Relaxed structures from a DFT study of interstitial Ta in In3AlAs4 (P-43m)

They can include metastable forms and reference structures, such as a clean host or a free molecule. Learned potentials proposed many of the starting structures, and made any amorphous part.

A periodic cell (Al6As24In18Ta, charge +1, atomic moments summing to 1.3 μB), relaxed in r2SCAN+rVV10:
49
Lattice="-5.9727 -5.9727 5.9727 -5.9727 5.9727 5.9727 -5.9727 0 -11.9455" pbc="T T T"
As -7.324 -1.364 -10.466
As -7.4 1.436 -7.426
In -8.989 -3.024 -6.034
Al -5.956 0.025 -6.002
In -8.987 2.966 -6.014
As -13.337 -1.486 -4.556
As -7.492 -1.366 -4.638
As -10.561 1.423 -4.601
As -4.539 1.454 -4.564
As -10.48 -4.561 -4.537
In -6.093 -2.774 -3.059
In -11.91 -3.007 -2.99
In -14.881 -0.06 -3.028
In -8.996 0.05 -3.007
In -2.942 0.052 -3.043
In -11.925 2.953 -2.973
As -4.526 -1.314 -1.47
As -10.505 -1.415 -1.448
As -13.366 1.4 -1.439
As -7.431 1.461 -1.444
As -10.514 4.532 -1.426
In -8.957 -3.042 -0.104
Al -11.953 -0.04 0.023
Al -5.963 0.06 -0.046
In -9.036 2.931 0.032
As -7.265 -1.569 1.263
As -13.391 -1.485 1.384
As -4.55 1.467 1.4
As -10.55 1.362 1.525
As -7.46 4.437 1.479
In -8.763 -0.187 2.751
In -5.886 -3.046 2.936
In -11.945 -2.952 2.98
In -14.896 -0.069 2.956
In -3.003 0.043 2.961
In -5.997 2.936 3.031
As -7.376 -4.521 4.512
As -4.54 -1.428 4.494
As -10.505 -1.334 4.508
As -13.312 1.32 4.541
As -7.497 1.349 4.515
Ta -10.46 1.496 4.45
In -8.952 -2.949 5.929
Al -6.013 -0.047 5.938
In -8.872 3.196 6.019
Al -12.036 -0.129 6.083
As -10.478 1.341 7.314
As -10.522 -1.428 10.482
Al -11.911 0.028 11.909

A periodic cell (Al6As24In18Ta, charge +1, atomic moments summing to 1.3 μB), relaxed in r2SCAN+rVV10:
49
Lattice="-5.9727 -5.9727 5.9727 -5.9727 5.9727 5.9727 -5.9727 0 -11.9455" pbc="T T T"
Al -5.991 0.027 -11.875
As -7.403 -1.429 -10.489
In -8.907 -0.002 -8.92
As -7.328 1.441 -7.372
As -10.464 -1.403 -7.333
Al -11.914 0.054 -5.968
In -8.969 2.968 -5.983
In -8.937 -2.993 -5.901
Al -5.985 -0.087 -5.898
As -4.499 1.442 -4.573
As -7.421 -1.425 -4.466
As -10.492 1.428 -4.497
As -10.555 -4.498 -4.449
In -12.135 -2.814 -3.141
In -2.968 -0.006 -2.969
In -11.962 2.979 -2.985
In -5.939 2.961 -2.968
In -5.982 -2.983 -2.95
In -8.985 -0.033 -2.909
Ta -10.432 -4.47 -1.477
As -7.478 -4.507 -1.394
As -10.512 -1.556 -1.383
As -16.506 -1.395 -1.375
As -4.544 -1.41 -1.406
As -13.373 1.428 -1.395
As -7.386 1.419 -1.407
As -10.559 4.486 -1.348
Al -11.915 -0.014 -0.004
Al -5.916 0.054 0.029
In -8.912 2.979 0.043
In -8.735 -2.827 0.219
As -13.314 -1.498 1.389
As -10.527 1.442 1.445
As -4.499 1.459 1.494
As -7.392 4.546 1.469
As -7.297 -1.273 1.602
In -14.872 -0.206 2.912
In -5.959 3.013 3.023
In -5.929 -2.963 3.081
In -9.01 0.073 3.072
As -7.409 -4.521 4.58
As -10.57 -1.39 4.571
As -7.399 1.481 4.581
In -9.004 -2.97 5.959
Al -12.008 0.032 6.006
In -8.972 3.013 6.008
As -7.529 -1.278 7.332
As -10.562 1.475 7.419
In -9.032 0.073 9.017

A periodic cell (Al6As24In18Ta, charge +1), relaxed in r2SCAN+rVV10:
49
Lattice="-5.9727 -5.9727 5.9727 -5.9727 5.9727 5.9727 -5.9727 0 -11.9455" pbc="T T T"
As -7.331 -1.373 -10.454
As -7.401 1.445 -7.414
Al -11.918 -5.947 -5.996
In -8.996 -3.009 -6.007
Al -5.953 0.016 -6.012
In -9.002 2.964 -6.002
As -7.472 -1.37 -4.624
As -10.595 1.418 -4.612
As -4.532 1.452 -4.591
As -10.494 -4.553 -4.522
In -2.877 0.081 -3.102
In -11.927 -2.988 -2.985
In -6.095 -2.763 -2.999
In -14.89 -0.07 -2.977
In -9.007 0.048 -3.025
In -11.935 2.942 -2.961
As -4.462 -1.277 -1.513
As -7.441 1.457 -1.451
As -10.53 -1.381 -1.446
As -13.368 1.406 -1.401
As -10.514 4.51 -1.415
In -8.98 -3.025 -0.135
Al -5.934 0.069 -0.083
Al -11.942 -0.021 0.069
In -9.01 2.945 0.064
As -7.208 -1.608 1.207
As -13.402 -1.479 1.393
As -4.572 1.459 1.43
As -7.38 4.501 1.396
As -10.492 1.347 1.597
In -8.76 -0.357 2.727
In -11.958 -2.986 2.949
In -5.863 -3.03 2.968
In -14.919 -0.075 2.967
In -3 0.045 2.977
In -6.056 2.953 3.026
Ta -10.372 1.471 4.377
As -7.363 -4.516 4.523
As -10.467 -1.417 4.463
As -4.549 -1.395 4.527
As -13.344 1.332 4.533
As -7.619 1.355 4.473
As -4.577 4.527 4.525
Al -6.079 -0.026 5.918
In -8.958 -2.986 5.959
Al -11.932 -0.064 5.964
In -8.961 3.219 6.086
As -7.394 -1.475 7.396
As -10.471 1.346 7.364

A periodic cell (Al6As24In18Ta, charge +1, atomic moments summing to 2.4 μB), relaxed in r2SCAN+rVV10:
49
Lattice="-5.9727 -5.9727 5.9727 -5.9727 5.9727 5.9727 -5.9727 0 -11.9455" pbc="T T T"
As -7.232 -1.224 -10.352
As -7.392 1.495 -7.437
In -9.001 -2.968 -6.068
Al -11.873 -5.907 -5.998
Al -5.94 0.069 -6.043
In -8.984 2.993 -6.004
As -7.578 -1.213 -4.752
As -10.591 1.464 -4.602
As -10.436 -4.52 -4.542
As -4.523 1.417 -4.53
In -6.249 -2.778 -3.22
In -11.906 -2.973 -3.013
In -14.886 -0.051 -3.027
In -3.001 -0.073 -2.983
In -9.037 0.084 -3.005
In -11.899 3 -2.939
As -4.53 -1.609 -1.465
As -10.503 -1.411 -1.429
As -13.369 1.424 -1.442
As -7.393 1.41 -1.445
As -10.454 4.539 -1.391
In -8.965 -3.072 -0.087
Al -5.916 -0.057 -0.095
Al -11.964 -0.02 0.029
In -8.991 2.888 0.05
As -7.248 -1.627 1.233
As -13.382 -1.478 1.399
As -4.562 1.425 1.367
As -7.452 4.417 1.487
As -10.581 1.402 1.561
In -8.752 -0.213 2.723
In -5.925 -3.093 2.929
In -11.943 -2.971 2.976
In -14.878 -0.05 2.963
In -3.027 0.081 3.007
In -5.998 2.904 3.018
As -7.411 -4.57 4.51
As -10.498 -1.357 4.504
As -4.606 -1.419 4.467
As -13.277 1.373 4.512
As -7.553 1.395 4.536
Ta -10.453 1.487 4.454
In -8.952 -2.971 5.935
Al -6.043 -0.016 5.937
Al -12.04 -0.143 6.076
In -8.719 3.188 6.189
As -10.447 1.377 7.287
As -7.379 -1.472 7.375
As -10.532 -1.428 10.473

A periodic cell (Al6As24In18Ta, atomic moments summing to 0.6 μB), relaxed in r2SCAN+rVV10:
49
Lattice="-5.9727 -5.9727 5.9727 -5.9727 5.9727 5.9727 -5.9727 0 -11.9455" pbc="T T T"
In -8.901 0.099 -8.968
As -10.42 -1.432 -7.478
As -7.465 1.48 -7.277
Al -11.786 0.01 -5.987
Al -5.957 0.017 -5.97
In -9.001 3.242 -6.01
In -8.956 -2.971 -5.937
As -13.128 -1.575 -4.587
As -7.315 -1.485 -4.558
As -4.533 1.47 -4.57
As -10.474 -4.574 -4.538
As -10.315 1.365 -4.549
In -12.261 3.051 -3.114
In -8.717 0.02 -2.987
In -2.957 0.077 -3.024
Ta -12.28 0.347 -3.009
In -11.891 -3.154 -2.896
In -5.91 2.907 -2.874
As -10.533 -1.299 -1.479
As -4.562 -1.315 -1.478
As -10.65 4.516 -1.502
As -7.382 1.475 -1.299
As -13.534 1.013 -0.899
In -8.954 -2.927 -0.011
In -9.054 3.059 -0.022
Al -5.935 0.043 0.063
Al -11.804 -0.042 0.311
As -1.457 -1.226 1.274
As -7.424 -1.347 1.434
As -7.436 4.561 1.405
As -4.564 1.498 1.508
As -13.294 -1.527 1.585
As -10.384 1.477 1.576
In -6.032 -2.891 2.99
In -14.964 -0.078 2.972
In -11.922 2.978 3.035
In -5.987 3.085 3.035
In -8.845 0.069 3.103
As -7.438 -4.43 4.541
As -13.465 1.444 4.484
As -10.503 -1.364 4.557
As -7.315 1.493 4.653
Al -5.919 -5.864 5.856
Al -12.056 0.016 5.896
In -8.986 3.103 5.916
In -9.023 -2.932 6.022
As -10.755 1.621 7.193
In -8.984 0.395 8.547
As -10.445 -1.209 10.317

A periodic cell (Al6As24In18Ta, atomic moments summing to 0.7 μB), relaxed in r2SCAN+rVV10:
49
Lattice="-5.9727 -5.9727 5.9727 -5.9727 5.9727 5.9727 -5.9727 0 -11.9455" pbc="T T T"
As -7.394 1.339 -7.382
In -8.997 3.17 -6.109
In -8.934 -2.98 -5.98
Al -5.91 -0.09 -6.048
Al -11.848 -0.032 -5.989
As -10.535 -4.524 -4.57
As -7.359 -1.412 -4.568
As -4.572 1.323 -4.596
As -10.367 1.362 -4.569
As -13.334 4.524 -4.566
Ta -7.472 1.501 -4.451
In -11.861 2.934 -3.075
In -12.021 -3.037 -2.997
In -3.005 -0.064 -3.026
In -14.887 0.042 -3.026
In -9.076 -0.242 -2.835
As -7.353 1.359 -1.556
As -13.332 1.454 -1.466
As -10.472 4.475 -1.498
As -4.504 -1.486 -1.439
As -10.611 -1.569 -1.329
Al -5.941 -0.033 -0.076
In -8.891 2.927 -0.105
Al -11.94 0.038 0
In -8.935 -3.043 0.071
As -7.371 -1.413 1.404
As -13.398 -1.322 1.413
As -10.476 1.45 1.398
As -4.517 1.397 1.386
As -7.394 4.512 1.373
In -8.9 0.043 2.948
In -5.97 2.951 2.914
In -5.977 -3.004 2.954
In -11.826 -2.787 3.009
In -2.982 -0.056 2.971
In -14.969 0.042 2.986
In -11.936 2.981 2.977
As -7.417 -4.568 4.488
As -4.531 -1.484 4.505
As -13.37 1.429 4.538
As -7.326 1.413 4.542
As -10.415 -1.365 4.58
Al -5.983 -5.959 5.953
In -8.91 -3.014 5.974
Al -11.947 0.004 5.965
In -8.904 2.961 5.952
As -7.373 -1.409 7.375
As -10.501 1.437 7.372
As -10.564 -1.37 10.405

A periodic cell (Al6As24In18Ta, charge +3, atomic moments summing to 1.3 μB), relaxed in r2SCAN+rVV10:
49
Lattice="-5.9727 -5.9727 5.9727 -5.9727 5.9727 5.9727 -5.9727 0 -11.9455" pbc="T T T"
As -7.272 -1.312 -10.4
As -7.399 1.458 -7.423
Al -11.893 -5.928 -5.998
In -9.019 -3.011 -6.038
Al -5.945 0.04 -6.027
In -8.985 2.978 -6.013
As -7.532 -1.309 -4.694
As -13.352 -1.461 -4.554
As -10.579 1.441 -4.62
As -10.481 -4.535 -4.516
As -4.533 1.429 -4.549
In -6.175 -2.762 -3.145
In -11.926 -2.979 -2.984
In -14.874 -0.065 -2.993
In -2.963 0.016 -3.018
In -9.03 0.055 -3.018
In -11.898 2.952 -2.952
As -4.51 -1.497 -1.48
As -7.414 1.425 -1.461
As -10.51 -1.402 -1.431
As -13.368 1.425 -1.424
As -10.481 4.53 -1.405
In -8.985 -3.04 -0.083
Al -5.934 0.021 -0.082
Al -11.964 -0.024 0.033
In -8.976 2.935 0.02
As -7.245 -1.589 1.235
As -13.395 -1.466 1.39
As -4.555 1.433 1.393
As -7.444 4.474 1.463
As -10.525 1.399 1.581
In -8.769 -0.289 2.75
In -11.978 -2.976 2.944
In -5.922 -3.054 2.956
In -14.911 -0.07 2.95
In -3.012 0.051 2.999
In -5.986 2.953 2.993
Ta -10.428 1.463 4.43
As -7.397 -4.548 4.521
As -10.486 -1.398 4.492
As -4.582 -1.419 4.487
As -13.277 1.388 4.499
As -7.576 1.399 4.494
As -4.563 4.543 4.51
Al -6.042 -0.029 5.936
In -8.931 -2.979 5.977
Al -12.005 -0.145 6.04
In -8.797 3.21 6.133
As -10.443 1.391 7.291

A periodic cell (Al6As24In18Ta, atomic moments summing to 0.7 μB), relaxed in r2SCAN+rVV10:
49
Lattice="-5.9727 -5.9727 5.9727 -5.9727 5.9727 5.9727 -5.9727 0 -11.9455" pbc="T T T"
As -7.332 -1.369 -10.454
As -7.394 1.442 -7.418
In -8.995 -3.01 -6.031
Al -5.951 0.009 -6.01
In -8.988 2.971 -6.001
As -7.482 -1.372 -4.631
As -10.57 1.425 -4.593
As -4.529 1.443 -4.592
As -10.488 -4.56 -4.54
In -2.91 0.047 -3.073
In -11.917 -2.993 -2.996
In -6.089 -2.798 -3.049
In -8.997 0.045 -3.01
In -11.926 2.955 -2.96
As -4.486 -1.319 -1.496
As -7.417 1.448 -1.457
As -10.528 -1.394 -1.449
As -13.378 1.401 -1.431
As -10.502 4.519 -1.42
In -8.961 -3.03 -0.124
Al -5.939 0.036 -0.072
Al -11.95 -0.012 0.04
In -8.994 2.932 0.045
As -7.269 -1.564 1.265
As -13.388 -1.475 1.393
As -4.559 1.451 1.41
As -7.396 4.479 1.422
As -10.526 1.374 1.519
In -8.809 -0.241 2.777
In -11.931 -2.981 2.952
In -5.878 -3.024 2.954
In -14.898 -0.054 2.971
In -3.006 0.046 2.976
In -6.034 2.932 3.018
Ta -10.428 1.511 4.426
As -7.362 -4.527 4.514
As -10.505 -1.406 4.504
As -4.555 -1.395 4.526
As -7.543 1.37 4.511
As -4.563 4.524 4.517
As -13.336 1.317 4.56
In -8.952 -2.982 5.932
Al -6.054 -0.012 5.937
Al -11.959 -0.069 5.999
In -8.913 3.183 6.066
As -7.388 -1.478 7.389
As -10.501 1.344 7.359
In -8.934 -0.057 8.931
Al -11.918 0.016 11.913

A periodic cell (Al6As24In18Ta, charge +2, atomic moments summing to 0.6 μB), relaxed in r2SCAN+rVV10:
49
Lattice="-5.9727 -5.9727 5.9727 -5.9727 5.9727 5.9727 -5.9727 0 -11.9455" pbc="T T T"
As -7.315 -1.362 -10.455
As -7.401 1.445 -7.424
Al -11.911 -5.932 -5.995
In -8.993 -3.022 -6.021
Al -5.957 0.031 -6.01
In -8.995 2.967 -6.018
As -13.346 -1.481 -4.551
As -7.49 -1.357 -4.644
As -10.578 1.423 -4.622
As -4.534 1.459 -4.574
As -10.479 -4.552 -4.517
In -2.921 0.085 -3.058
In -11.916 -2.995 -2.981
In -6.084 -2.729 -3.045
In -14.879 -0.075 -3.001
In -9.007 0.053 -3.023
In -11.923 2.942 -2.973
As -4.509 -1.287 -1.477
As -10.504 -1.401 -1.446
As -13.364 1.405 -1.424
As -7.444 1.464 -1.447
As -10.518 4.522 -1.416
In -8.96 -3.042 -0.123
Al -5.963 0.088 -0.05
Al -11.954 -0.047 0.036
In -9.039 2.934 0.046
As -7.223 -1.6 1.224
As -13.401 -1.484 1.386
As -4.561 1.469 1.421
As -7.458 4.447 1.475
As -10.527 1.34 1.589
In -8.739 -0.294 2.73
In -5.865 -3.049 2.942
In -11.962 -2.962 2.963
In -14.912 -0.088 2.96
In -2.996 0.045 2.97
In -6.018 2.943 3.042
Ta -10.43 1.469 4.412
As -7.372 -4.509 4.518
As -10.488 -1.354 4.485
As -4.539 -1.422 4.496
As -13.286 1.327 4.521
As -7.576 1.34 4.499
As -4.569 4.547 4.518
Al -6.037 -0.054 5.928
In -8.953 -2.958 5.954
In -8.897 3.239 6.033
Al -12.023 -0.151 6.062
As -10.458 1.343 7.29

A periodic cell (Al12As48In36Ta, charge +3, atomic moments summing to 1.2 μB), relaxed in r2SCAN+rVV10:
97
Lattice="5.9727 11.9455 5.9727 5.9727 5.9727 -11.9455 -5.9727 11.9455 -5.9727" pbc="T T T"
As 1.375 19.338 -16.44
In 2.93 17.953 -14.72
As 4.515 13.356 -13.368
As 1.387 16.425 -13.326
As 4.581 19.366 -13.335
As 4.548 25.319 -13.345
Al 5.977 11.96 -11.933
In 2.996 14.91 -11.903
Al 0.004 17.928 -11.937
Al 5.974 17.895 -11.909
In 2.989 20.891 -11.901
As 4.522 10.524 -10.552
As -1.49 16.526 -10.557
As 1.412 13.346 -10.494
As 7.403 13.377 -10.512
As 4.541 16.475 -10.499
As 1.427 19.328 -10.503
As 7.397 19.342 -10.513
As 4.547 22.454 -10.505
As 7.361 25.263 -10.48
In 0.046 15.056 -9.071
In 2.985 17.905 -8.95
In 0.009 20.896 -8.954
In 5.967 20.889 -8.956
In 8.963 23.845 -8.953
In 2.983 23.884 -8.965
In 5.947 26.862 -8.963
In 5.882 9.102 -8.855
In 2.997 11.947 -8.939
In 5.973 14.924 -8.948
In 8.93 17.913 -8.949
As 4.557 7.375 -7.424
As 1.466 10.463 -7.407
As 7.45 10.536 -7.366
As -1.363 13.343 -7.394
As 4.561 13.355 -7.397
As 1.428 16.467 -7.376
As 7.392 16.482 -7.396
As 4.542 19.33 -7.404
As 7.399 22.441 -7.398
As 1.435 22.455 -7.407
As 4.544 25.3 -7.405
In 3.03 8.939 -5.959
Al 0.145 11.941 -5.992
Al 5.982 11.946 -5.953
Ta -2.971 11.958 -5.983
In 3.006 14.902 -5.978
In 8.937 14.929 -5.973
Al -0.002 17.917 -5.984
Al 5.96 17.901 -5.976
Al 11.868 17.916 -5.97
In 2.986 20.893 -6.005
In 8.94 20.878 -5.974
Al 5.982 23.884 -5.992
In -3.019 15.069 -5.945
As 1.423 7.401 -4.567
As 4.543 16.47 -4.555
As 1.459 19.324 -4.561
As 7.392 19.326 -4.552
As 4.582 22.421 -4.575
As -1.478 10.506 -4.547
As 4.565 10.504 -4.541
As 1.458 13.363 -4.515
As 7.405 13.371 -4.537
As -1.402 16.5 -4.517
As 10.51 16.47 -4.544
In 2.97 23.859 -3.16
In -0.11 20.803 -3.105
In 2.981 6.003 -2.974
In 3.029 11.932 -2.978
In 0.017 14.918 -2.984
In 5.97 14.924 -2.994
In 2.982 17.871 -3
In 8.949 17.913 -3.003
In 5.993 20.886 -2.992
In 0.082 8.89 -2.897
As 1.395 4.559 -1.453
As 4.586 19.288 -1.469
As 4.548 7.404 -1.423
As 1.442 10.542 -1.418
As 4.556 13.374 -1.424
As 1.434 16.469 -1.426
As 7.402 16.483 -1.445
As 1.418 22.424 -1.435
In 2.986 8.951 0.002
Al 5.979 11.929 -0.027
In 2.986 14.908 0
In 8.958 14.922 -0.045
Al -0.006 17.872 -0.009
Al 5.984 17.875 0.007
In 2.962 20.68 -0.033
As 4.529 10.55 1.42
As 7.375 13.398 1.399
As 4.542 16.471 1.423
In 2.988 5.994 2.988
In 5.953 14.919 2.985
As 4.535 13.37 4.534

A periodic cell (Al12As48In36Ta, charge +1, atomic moments summing to 1.3 μB), relaxed in r2SCAN+rVV10:
97
Lattice="5.9727 11.9455 5.9727 5.9727 5.9727 -11.9455 -5.9727 11.9455 -5.9727" pbc="T T T"
As 1.413 19.37 -16.476
In 2.963 17.973 -14.893
As 4.53 13.372 -13.366
As 1.425 16.491 -13.376
Al 5.933 6.01 -11.909
In 2.963 8.985 -11.935
Al 5.965 11.943 -11.938
Al -0.004 11.961 -11.947
In 2.98 14.939 -11.94
Al -0.014 17.913 -11.949
Al 5.969 17.924 -11.938
In 2.948 20.878 -11.95
Al 5.858 23.79 -11.819
As 4.538 10.519 -10.516
As 1.42 13.384 -10.513
As 7.394 13.368 -10.501
As -1.434 16.495 -10.516
As 4.541 16.499 -10.516
As 1.407 19.33 -10.51
As 4.471 22.375 -10.437
In 2.974 5.998 -8.95
In 2.966 11.931 -8.971
In -2.961 11.979 -8.986
In 5.961 14.936 -8.961
In 0.001 14.952 -8.958
In 2.987 17.925 -8.957
In 5.983 26.89 -8.993
In 5.967 8.984 -8.945
In 8.927 17.979 -8.948
In 5.969 20.881 -8.902
In 2.974 23.889 -8.915
As 4.542 7.413 -7.397
As 1.409 10.51 -7.397
As 7.407 10.534 -7.396
As 4.544 13.346 -7.423
As -1.426 13.392 -7.4
As 1.425 16.51 -7.394
As 7.42 16.482 -7.416
As 4.517 19.339 -7.358
As 10.497 19.373 -7.385
As 1.413 22.447 -7.372
As 7.395 22.489 -7.403
As 4.557 25.339 -7.413
In 2.993 3.003 -5.983
In 2.981 8.965 -5.971
Al 5.973 11.944 -5.967
Al 0.022 11.982 -5.983
In -3.003 14.929 -5.979
In 2.954 14.882 -6.032
In 9.002 14.938 -5.983
Al 6.014 17.931 -5.997
In -2.908 9.179 -5.879
Al 0.002 17.907 -5.933
In 2.951 20.889 -5.906
As 4.667 16.342 -4.663
As 1.418 7.395 -4.56
As 7.442 13.355 -4.562
As -1.446 16.483 -4.553
As 4.543 10.52 -4.542
As -1.355 10.599 -4.452
As 1.425 13.393 -4.52
As 10.502 16.512 -4.53
As 7.379 19.367 -4.526
As 4.543 22.468 -4.548
As 1.419 19.299 -4.433
In 3.182 17.751 -3.172
In -0.105 21.138 -3.056
In 0.008 2.985 -2.969
In 2.986 5.976 -2.989
In 0.026 8.925 -2.956
In 5.965 8.96 -2.984
In 2.991 11.947 -2.989
In 6.041 14.882 -2.962
In 0.003 14.987 -2.98
In -2.969 17.915 -2.988
In 5.916 20.897 -2.959
Ta 1.481 19.435 -1.488
As 1.426 4.557 -1.425
As 4.561 7.389 -1.417
As 1.427 10.528 -1.426
As -1.407 13.405 -1.42
As 4.525 13.398 -1.428
As 7.395 16.509 -1.424
As 1.423 16.605 -1.428
As -1.367 19.3 -1.403
As 4.453 19.302 -1.426
As 1.411 22.581 -1.41
In 2.953 8.919 -0.031
Al 5.98 11.982 -0.019
In 2.979 14.991 -0.004
Al 5.939 17.908 0.001
As 4.447 10.598 1.347
As 1.414 13.414 1.413
As 7.403 13.393 1.421
As 4.555 16.484 1.446
As 1.402 19.308 1.375
In 2.992 17.918 2.969

A periodic cell (Al12As48In36Ta, charge +5), relaxed in r2SCAN+rVV10:
97
Lattice="5.9727 11.9455 5.9727 5.9727 5.9727 -11.9455 -5.9727 11.9455 -5.9727" pbc="T T T"
In 2.989 17.919 -14.65
As 4.484 13.342 -13.345
As 1.371 16.434 -13.319
As 4.555 25.343 -13.327
Al 5.977 11.974 -11.912
In 2.998 14.933 -11.892
Al 0.001 17.945 -11.918
Al 5.984 17.896 -11.897
In 2.996 20.9 -11.88
As 4.539 10.509 -10.546
As 1.429 13.333 -10.502
As -1.49 16.521 -10.543
As 4.545 16.485 -10.494
As 1.431 19.336 -10.498
As 4.558 22.462 -10.5
As 7.346 25.267 -10.471
In 0.135 15.1 -9.112
In 0.023 8.952 -8.966
In 2.994 17.919 -8.951
In 0.018 20.908 -8.957
In 5.971 20.887 -8.962
In 8.957 23.837 -8.96
In 2.991 23.892 -8.97
In 5.941 26.87 -8.958
In 3.027 11.961 -8.939
In 8.96 12.002 -8.949
In 5.978 14.936 -8.949
In 8.92 17.912 -8.946
In 5.858 9.134 -8.791
As 4.543 7.374 -7.414
As 1.462 10.491 -7.423
As 7.478 10.545 -7.36
As -1.479 13.357 -7.372
As 4.58 13.363 -7.397
As 1.445 16.478 -7.363
As 7.385 16.496 -7.395
As 4.549 19.337 -7.406
As 10.491 19.368 -7.415
As 7.396 22.446 -7.404
As 1.439 22.469 -7.417
As 4.543 25.311 -7.406
In 3.031 8.974 -5.958
Al 0.173 11.939 -5.97
Ta -2.982 11.951 -5.968
Al 5.997 11.957 -5.953
In 3.036 14.914 -5.982
In 8.919 14.946 -5.977
In -2.98 15.216 -5.968
Al 0.012 17.942 -5.994
Al 5.956 17.911 -5.974
Al 11.784 17.921 -5.97
In 2.99 20.906 -6.033
In 8.924 20.898 -5.963
Al 5.985 23.896 -6.008
As 1.43 7.414 -4.584
As -1.481 10.54 -4.563
As -4.484 13.358 -4.561
As 1.495 19.326 -4.574
As 7.385 19.34 -4.553
As 4.597 22.417 -4.593
As 4.581 10.513 -4.548
As 1.464 13.387 -4.528
As 7.416 13.377 -4.535
As -1.364 16.547 -4.485
As 4.557 16.475 -4.548
As 10.49 16.478 -4.524
In 2.988 23.903 -3.258
In -0.137 20.744 -3.16
In 3 6.032 -2.978
In 3.034 11.932 -3.001
In 0.035 14.927 -2.978
In 5.974 14.92 -2.993
In 2.99 17.862 -2.998
In 8.923 17.933 -2.996
In 0.141 8.802 -2.812
As 1.373 4.601 -1.479
As 4.598 19.292 -1.477
As 4.556 7.425 -1.422
As 1.446 10.556 -1.427
As -1.366 13.417 -1.368
As 4.546 13.374 -1.437
As 1.444 16.476 -1.422
As 7.396 16.49 -1.444
As 1.489 22.493 -1.405
In 8.96 14.938 -0.056
In 2.994 8.965 0.004
Al 5.969 11.928 -0.048
In 2.989 14.905 -0.005
Al -0.005 17.87 -0.015
Al 5.982 17.874 0.011
In 2.988 20.634 -0.001
As 1.435 7.425 1.433
As 4.539 10.564 1.432
As 1.435 13.373 1.432
As 7.345 13.427 1.371
As 4.535 16.476 1.417
In 5.944 14.935 2.979

A periodic cell (Al12As48In36Ta, charge +2, atomic moments summing to 0.6 μB), relaxed in r2SCAN+rVV10:
97
Lattice="5.9727 11.9455 5.9727 5.9727 5.9727 -11.9455 -5.9727 11.9455 -5.9727" pbc="T T T"
As 1.193 19.089 -16.293
In 2.932 17.882 -14.679
As 1.386 16.366 -13.286
As 4.569 19.377 -13.347
Al 0.011 11.947 -11.945
In 2.99 14.855 -11.878
Al 0.009 17.919 -11.942
Al 5.969 17.915 -11.917
In 2.985 20.912 -11.915
As 4.526 10.552 -10.556
As 1.383 13.363 -10.452
As 7.4 13.388 -10.514
As -1.485 16.544 -10.533
As 4.536 16.471 -10.524
As 1.428 19.341 -10.513
As 7.39 19.353 -10.507
As 4.549 22.472 -10.511
As 7.38 25.289 -10.502
In 2.985 5.976 -8.96
In 5.964 14.932 -8.959
In 0.001 15.067 -8.98
In 2.99 17.905 -8.975
In 0.01 20.907 -8.956
In 5.971 20.915 -8.953
In 2.98 23.883 -8.957
In 5.942 26.842 -8.955
In 5.971 9.097 -8.941
In 2.982 11.941 -8.943
In 8.927 17.924 -8.946
As -1.191 13.112 -7.594
As 4.617 7.379 -7.458
As 1.536 10.374 -7.412
As 7.451 10.563 -7.38
As 4.55 13.363 -7.405
As 1.444 16.518 -7.365
As 7.387 16.476 -7.402
As 4.558 19.318 -7.431
As 10.499 19.341 -7.39
As 1.434 22.456 -7.398
As 7.405 22.47 -7.398
As 4.53 25.299 -7.385
In 3.075 8.859 -5.961
Al 0.215 11.866 -6.038
Al 5.954 11.929 -5.964
Ta -2.979 12.215 -5.973
In 3.007 14.922 -5.981
In 8.868 14.852 -5.988
In -2.991 14.954 -5.968
Al 5.967 17.903 -5.979
Al -0.001 17.952 -5.963
In 2.977 20.846 -6.033
In 8.94 20.901 -5.968
Al 11.735 17.845 -5.899
As 1.403 7.414 -4.551
As -1.474 10.595 -4.575
As 1.446 13.369 -4.552
As -1.427 16.515 -4.565
As 7.402 19.324 -4.556
As 4.588 22.354 -4.627
As 4.547 10.488 -4.545
As 7.353 13.335 -4.517
As 10.404 16.36 -4.526
As 4.54 16.49 -4.548
As 1.442 19.361 -4.524
In 3.028 23.851 -3.233
In 2.956 6.01 -2.96
In 3.017 11.948 -2.999
In -0.018 14.932 -3.031
In 5.967 14.946 -2.985
In 2.973 17.89 -2.986
In -2.96 17.954 -3.002
In -0.067 20.907 -3.043
In 5.991 20.869 -2.989
In 0.012 2.987 -2.939
In 0.06 8.966 -2.924
As 1.422 4.566 -1.403
As -1.445 7.409 -1.447
As 4.547 7.416 -1.428
As 1.45 10.564 -1.412
As 4.548 13.381 -1.434
As 1.42 16.457 -1.439
As 7.394 16.506 -1.43
As 4.559 19.313 -1.441
As -1.409 19.365 -1.413
As 1.468 22.543 -1.394
Al 0.003 6.008 -0.008
In 2.989 8.96 0.003
Al 5.974 11.948 -0.026
In 2.98 14.914 0
In 8.955 14.946 -0.027
Al 0.003 17.891 -0.018
Al 5.965 17.889 0.025
In 2.982 20.787 -0.004
As 4.525 10.568 1.418
As 7.374 13.408 1.405
As 4.547 16.452 1.439
In 2.998 17.892 2.98
